Relaxed structures from a DFT study of an N vacancy near the interface of Si3N4 on Si(001)

They can include metastable forms and reference structures, such as a clean host or a free molecule. Learned potentials proposed many of the starting structures, and made any amorphous part.

A periodic cell (H36N143Si326, charge -1), relaxed in HSE06:
505
Lattice="11.5491 11.5491 0 -11.5491 11.5491 0 0.5542 0.4135 28.1478" pbc="T T T"
Si -4.997 8.948 0.022
Si 6.555 8.958 0.01
N -4.656 15.103 0.004
N 6.869 15.092 0.039
N -0.125 5.019 0.109
N -5.004 10.635 0.116
N 6.549 10.644 0.119
N -0.135 16.576 0.106
H 0.083 17.555 0.232
H 0.099 5.994 0.26
N -7.484 15.506 0.452
N 4.036 15.516 0.468
N -7.396 11.773 0.572
N 4.151 11.786 0.583
Si -1.841 12.005 0.803
Si 9.704 12.014 0.794
Si -1.843 20.037 0.936
Si -1.618 4.558 0.975
Si -1.837 8.476 0.962
Si -1.63 16.121 0.962
Si 2.511 3.474 1.134
Si 2.485 15.026 1.147
Si -9.005 11.526 1.232
Si 2.546 11.528 1.245
Si -5.878 15.364 1.189
Si 5.639 15.362 1.21
Si 2.828 7.728 1.35
Si -5.907 11.414 1.407
Si 5.642 11.417 1.408
Si 2.819 19.276 1.352
Si 5.224 7.841 1.546
Si -6.335 7.838 1.555
Si -1.583 2.372 2.218
Si -1.585 13.926 2.208
Si 2.137 5.662 2.347
Si -1.773 6.391 2.373
Si 2.124 17.213 2.354
Si -1.78 17.95 2.364
Si -5.661 5.812 2.514
Si -1.916 10.205 2.488
Si 9.631 10.209 2.475
Si -5.651 17.362 2.503
Si -9.385 9.646 2.583
Si 2.17 9.643 2.588
Si -5.549 13.473 2.559
Si 5.989 13.472 2.572
Si -9.272 13.366 2.697
Si 2.27 13.365 2.708
Si -5.831 9.683 2.933
Si 5.72 9.683 2.929
Si 0.19 6.053 3.701
Si -3.512 13.711 3.721
Si 8.033 13.712 3.725
Si 0.178 17.606 3.701
Si 0.207 2.152 3.784
Si -3.67 6.05 3.775
Si 0.101 9.881 3.773
Si 0.199 13.703 3.785
Si -3.668 17.602 3.772
Si 0.096 21.432 3.767
Si 3.979 5.77 3.884
Si 3.968 17.321 3.892
Si -3.723 9.848 3.959
Si 7.827 9.85 3.953
Si -7.393 13.482 4.048
Si 4.148 13.48 4.06
Si -7.707 9.738 4.224
Si 3.848 9.735 4.226
Si -3.621 4.077 5.122
Si 0.183 4.108 5.114
Si 0.171 7.923 5.146
Si -3.621 15.626 5.118
Si 0.179 15.659 5.115
Si 0.165 19.475 5.144
Si 0.166 0.226 5.193
Si -3.696 7.884 5.247
Si 7.855 7.887 5.244
Si -3.655 11.82 5.23
Si 0.164 11.776 5.195
Si 7.893 11.82 5.229
Si 3.956 7.697 5.318
Si -7.498 15.475 5.301
Si 4.047 15.476 5.307
Si 3.949 19.25 5.319
Si -7.54 11.676 5.493
Si 4.007 11.672 5.499
Si -1.721 4.053 6.522
Si -1.724 15.603 6.522
Si 2.066 4.028 6.565
Si -5.621 7.835 6.604
Si 2.027 7.842 6.614
Si 5.933 7.834 6.603
Si -1.739 7.853 6.557
Si -1.74 11.726 6.605
Si 9.81 11.727 6.603
Si -5.529 15.574 6.567
Si 2.062 15.578 6.569
Si 6.018 15.577 6.568
Si -1.741 19.404 6.559
Si 2.021 19.393 6.615
Si -5.537 11.732 6.691
Si 6.013 11.732 6.692
Si -9.534 11.75 6.688
Si 2.013 11.751 6.692
Si -1.74 2.145 7.926
Si -1.738 5.942 7.942
Si -1.74 13.695 7.925
Si -1.74 17.492 7.945
Si 2.038 2.149 7.992
Si -5.587 5.929 7.966
Si 2.057 5.927 7.964
Si 5.973 9.75 7.979
Si -9.482 9.764 7.978
Si -5.581 9.751 7.981
Si -1.744 9.763 7.955
Si 2.07 9.763 7.977
Si 9.807 9.765 7.956
Si -5.577 13.689 7.991
Si 2.039 13.699 7.995
Si 5.973 13.693 7.991
Si -5.58 17.475 7.965
Si 2.052 17.479 7.966
Si -3.666 5.941 9.315
Si 0.163 5.923 9.341
Si 4.011 5.947 9.292
Si -3.667 9.73 9.345
Si 7.886 9.731 9.346
Si -7.534 9.764 9.315
Si 4.021 9.765 9.31
Si -7.547 13.691 9.31
Si -3.644 13.691 9.326
Si 4.006 13.697 9.312
Si 7.905 13.692 9.327
Si -3.664 17.488 9.324
Si 0.16 17.476 9.345
Si 4.003 17.5 9.296
Si 0.136 2.14 9.356
Si 0.168 9.736 9.353
Si 0.135 13.695 9.357
Si 0.167 21.287 9.358
Si -7.545 11.717 10.614
Si -3.665 11.722 10.61
Si 0.167 11.715 10.628
Si 4.025 11.72 10.607
Si 7.891 11.721 10.612
Si 11.714 11.714 10.637
Si -3.679 4.062 10.722
Si 0.164 4.051 10.749
Si 3.998 4.062 10.691
Si -3.683 7.808 10.745
Si 4.019 7.836 10.705
Si -3.676 15.604 10.729
Si 3.989 15.618 10.699
Si -3.674 19.36 10.749
Si 4.006 19.387 10.714
Si 0.177 7.808 10.751
Si 0.162 15.605 10.753
Si 0.176 19.359 10.758
Si 5.958 11.749 11.941
Si -5.607 11.755 11.932
Si -9.459 11.727 11.984
Si -1.752 11.658 11.966
Si 2.106 11.741 11.957
Si 9.797 11.657 11.977
Si -1.76 4.063 12.091
Si 2.109 4.063 12.104
Si -5.636 7.811 12.109
Si -1.757 7.768 12.11
Si 2.12 7.816 12.123
Si 5.922 7.816 12.108
Si -5.64 15.618 12.063
Si -1.757 15.615 12.102
Si 2.098 15.631 12.119
Si 5.907 15.625 12.059
Si -1.751 19.325 12.123
Si 2.11 19.37 12.143
Si 2.08 9.842 13.329
Si 5.998 9.843 13.304
Si -5.582 9.851 13.285
Si -1.741 13.594 13.265
Si 9.798 13.6 13.265
Si -5.681 13.652 13.332
Si 5.889 13.66 13.322
Si 2.141 2.086 13.365
Si -1.758 9.744 13.353
Si 9.796 9.747 13.375
Si 2.152 13.639 13.35
Si 2.046 21.38 13.376
Si -1.755 5.902 13.599
Si 2.136 5.916 13.606
Si 5.89 5.904 13.574
Si -1.753 17.458 13.612
Si 2.118 17.484 13.641
Si 5.87 17.452 13.582
Si 7.859 13.546 14.541
Si -3.694 13.554 14.524
Si 0.167 2.014 14.589
Si -7.511 10 14.584
Si 4.053 10.005 14.572
Si 0.186 13.553 14.584
Si -3.692 9.722 14.677
Si 7.885 9.709 14.721
Si 0.159 9.751 14.704
Si -7.539 13.701 14.821
Si 4.03 13.725 14.791
Si 0.124 21.302 14.781
Si -3.742 5.819 14.934
Si -3.733 17.396 14.949
Si 0.207 5.897 14.99
Si 0.182 17.481 15.037
Si 4.028 5.913 15.11
Si 4.011 17.474 15.146
Si -3.709 11.707 15.917
Si 7.876 11.701 15.94
Si -7.488 8.232 16.022
Si 4.12 8.205 15.972
Si 0.104 11.699 16.001
Si 11.616 11.737 16.029
Si 0.174 3.764 16.108
Si -3.795 7.852 16.145
Si 4.037 11.811 16.125
Si -3.661 15.272 16.073
Si 0.197 15.315 16.091
Si 7.883 15.258 16.095
Si 7.808 7.851 16.22
Si 0.28 7.953 16.241
Si -7.563 11.777 16.168
Si 0.167 19.518 16.367
Si -7.538 15.349 16.566
Si 4.023 15.33 16.579
H -1.936 9.782 17.116
Si -1.736 3.098 17.303
Si -1.818 8.292 17.3
Si -1.856 12.201 17.253
Si 9.69 12.16 17.347
Si -1.72 14.664 17.263
Si 2.35 8.649 17.385
Si -5.521 11.694 17.396
Si 2.007 11.748 17.373
Si 6.055 11.69 17.401
Si -9.612 11.764 17.432
Si 2.255 20.233 17.433
Si -5.659 8.526 17.472
Si 5.907 8.524 17.465
H 9.469 9.709 17.532
Si -5.359 14.759 17.634
Si -1.9 19.772 17.638
Si 1.845 3.307 17.725
Si 6.196 14.728 17.67
Si 1.851 14.814 17.718
N -5.457 10.126 18.181
N 6.066 10.12 18.176
N 2.112 10.213 18.239
N 1.848 21.776 18.305
N 1.651 13.145 18.446
N 1.704 1.654 18.48
N 2.769 7.407 18.538
N -5.252 13.1 18.454
N 6.308 13.079 18.472
N 2.788 18.985 18.548
N -5.884 7.374 18.748
N 5.648 7.356 18.72
H 6.37 6.645 18.771
H -5.161 6.663 18.802
H 0.095 18.657 18.823
N -1.717 3.975 18.877
N 1.364 4.52 18.931
H 0.041 7.152 18.89
H -4.711 10.084 18.884
N -1.682 15.495 18.85
N -4.866 15.891 18.913
N 6.681 15.88 18.935
N 1.391 16.014 18.938
H 6.732 10.119 18.958
N 4.043 5.088 19.431
Si 4.182 6.822 19.399
N -0.404 9.855 19.413
Si -1.604 11.122 19.36
N 4.054 16.639 19.436
Si 4.189 18.375 19.41
Si 1.364 7.297 19.534
Si 1.368 18.841 19.528
Si -1.717 8.694 19.607
Si 9.79 11.149 19.553
Si -3.271 15.629 19.623
Si -3.299 4.059 19.675
Si -0.151 15.714 19.745
Si -0.191 4.237 19.756
Si 1.257 10.114 19.773
N -0.681 21.306 19.845
Si 1.044 21.651 19.897
Si 0.844 1.378 20.024
N 10.763 12.459 20.034
Si 0.814 12.856 20.007
N -2.781 10.061 20.102
Si -1.768 19.838 20.125
N -0.855 12.386 20.169
Si -5.101 13.26 20.212
Si 5.411 15.829 20.187
Si -6.134 15.86 20.171
Si 2.498 4.873 20.261
H -1.465 13.174 20.348
Si 6.5 13.162 20.253
H 10.137 13.225 20.253
Si 2.513 16.416 20.256
N 8.367 10.994 20.407
N 1.635 8.699 20.538
N 1.62 20.242 20.541
N -3.701 14.214 20.589
N 7.843 14.195 20.633
N 0.566 14.39 20.644
N 0.562 2.934 20.666
N 5.158 14.234 20.685
N -6.41 14.271 20.699
N 1.768 6.308 20.818
N -9.992 11.513 20.834
N 1.607 11.498 20.787
N 1.77 17.848 20.806
H -7.563 10.208 20.89
H 3.984 10.206 20.912
N -2.232 7.763 20.991
H -5.4 8.676 21.037
N -3.05 16.646 21.005
N -3.133 5.061 21.081
N 4.17 7.169 21.175
H 6.084 8.57 21.23
N 4.162 18.716 21.183
N -0.579 5.061 21.264
N -0.489 16.497 21.267
Si 8.262 9.652 21.427
Si 2.588 7.707 21.527
N -5.53 12.129 21.498
Si 2.576 19.25 21.519
H -5.003 5.78 21.603
Si -3.178 9.222 21.589
N 5.959 12.133 21.566
N -5.716 16.675 21.637
H -4.984 17.371 21.572
Si -1.733 17.699 21.554
Si -1.933 6.15 21.683
N -4.905 9.241 21.724
N 6.58 9.309 21.711
N 5.8 16.651 21.662
N 3.135 4.369 21.808
N 3.12 15.907 21.812
N -7.543 10.413 21.887
N 3.958 10.393 21.912
Si -3.178 15.192 21.941
Si -0.276 3.483 22.04
Si -0.26 14.937 22.02
Si 8.329 15.15 21.992
Si -6.645 13.353 22.144
Si 4.322 5.698 22.19
Si -8.893 11.477 22.218
Si 2.646 11.482 22.225
Si 4.886 13.373 22.153
Si 4.301 17.245 22.201
Si -5.831 10.59 22.278
Si 5.658 10.603 22.313
N -8.362 13.128 22.339
N -1.751 14.282 22.339
N -1.74 2.783 22.386
N 3.172 13.128 22.358
H 0.06 8.728 22.459
H 0.08 20.413 22.48
Si 2.525 3.11 22.826
H -0.522 11.574 22.816
H 11.024 11.607 22.801
Si 2.515 14.651 22.836
N -0.232 7.958 23.046
N -0.258 19.592 22.97
N 2.417 8.084 23.11
N 2.401 19.63 23.1
N 0.846 3.061 23.22
N -2.565 9.554 23.22
N 8.947 9.647 23.166
N 0.839 14.554 23.22
N -2.237 18.044 23.287
N -2.261 6.433 23.416
N -3.497 15.415 23.642
N 8.02 15.379 23.701
Si -1.776 19.734 23.72
Si -1.723 8.095 23.818
N -9.457 10.854 23.794
N 2.08 10.855 23.803
N -0.661 11.543 23.823
N 10.891 11.583 23.809
N -6.097 13.584 23.809
N 5.426 13.621 23.826
N 4.248 5.943 23.895
Si 1.117 7.43 23.934
N -3.323 12.51 23.867
N 8.212 12.539 23.883
Si -2.437 13.981 23.867
Si 9.121 13.984 23.907
N 4.215 17.5 23.908
Si 1.065 19.002 23.892
N -5.488 10.824 23.996
N 6.019 10.861 24.026
N 1.389 5.792 24.096
N 1.336 17.36 24.081
Si -2.32 11.093 24.179
Si 9.22 11.123 24.157
H 4.427 7.943 24.263
Si 2.66 9.267 24.302
H 4.41 19.481 24.253
Si 2.649 20.808 24.294
N 3.102 3.526 24.369
Si -4.956 12.431 24.442
Si 6.573 12.464 24.448
N 3.061 15.089 24.385
Si -3.113 16.949 24.389
Si -3.15 5.339 24.476
H 0.635 5.272 24.534
H 0.584 16.838 24.516
Si 2.859 5.202 24.733
N -7.269 8.839 24.691
N 4.287 8.847 24.703
Si 2.811 16.77 24.734
Si 0.453 2.765 24.839
Si 0.795 11.553 24.781
Si 0.446 14.299 24.843
N -4.483 17.878 24.844
Si 0.8 23.119 24.759
N -4.51 6.294 24.893
Si 5.527 5.641 24.991
N -1.268 14.099 25.038
Si 5.484 17.195 25.016
N -1.252 2.544 25.073
Si -7.065 14.344 25.062
Si 4.452 14.359 25.077
N 1.4 8.448 25.316
Si -5.999 9.777 25.276
Si 5.543 9.799 25.294
N 1.363 20.008 25.281
N 1.31 1.504 25.532
N -1.451 8.41 25.544
N -1.48 20.001 25.477
N 1.283 13.039 25.556
N 8.8 10.875 25.846
N -6.287 15.692 25.771
N 5.22 15.703 25.799
N 0.417 4.104 25.906
N -2.746 10.84 25.852
N 0.404 15.64 25.903
N -2.407 16.508 25.947
N -2.423 4.909 26.015
N 0.339 22.292 26.129
N 0.34 10.723 26.151
N -4.97 12.557 26.186
N 6.563 12.579 26.2
Si -1.25 15.317 26.204
Si 0.077 20.62 26.212
Si -1.226 3.75 26.251
N -4.568 8.841 26.279
N 6.974 8.863 26.269
Si 0.11 9.048 26.252
Si -2.731 9.229 26.347
Si 8.808 9.261 26.316
N -7.609 13.284 26.313
N 3.916 13.287 26.322
Si -4.784 7.076 26.441
Si 6.787 7.094 26.405
N 2.84 5.339 26.478
N 5.221 6.517 26.533
N -6.792 10.579 26.523
N 2.804 16.907 26.481
N 4.748 10.585 26.55
N 5.185 18.082 26.561
Si -9.228 13.274 26.936
Si 4.469 5.067 27.049
H -7.525 10.049 26.97
H 4.027 10.05 27.011
Si -3.549 11.936 27.031
Si 7.992 11.957 27.028
Si -6.504 12.181 27
Si 5.033 12.194 27.008
Si 2.303 13.273 26.953
Si 4.429 16.63 27.067
Si 1.442 4.583 27.159
Si 1.42 16.131 27.16
H -1.281 3.267 27.634
H -1.381 14.821 27.577
Si -2.948 16.664 27.629
Si -2.964 5.095 27.679
N -3.769 6.59 27.696
N -3.755 18.155 27.663
Si 0.444 11.079 27.828
Si 0.442 22.637 27.806
N 2.086 3.191 27.936
N -2.518 12.866 27.91
N 9.021 12.889 27.913
N 2.065 14.744 27.945
N 8.838 9.014 28.028
N 0.048 9.255 28.022
N -9.516 11.894 27.992
N 2.028 11.893 28.011
H -3.152 18.888 28.026
N 0.033 20.814 27.988
H -3.172 7.323 28.066
H 2.996 8.323 28.07
N -2.712 9.003 28.056
H 7.762 14.539 28.132
H -3.76 14.551 28.103
H 2.99 19.87 28.071
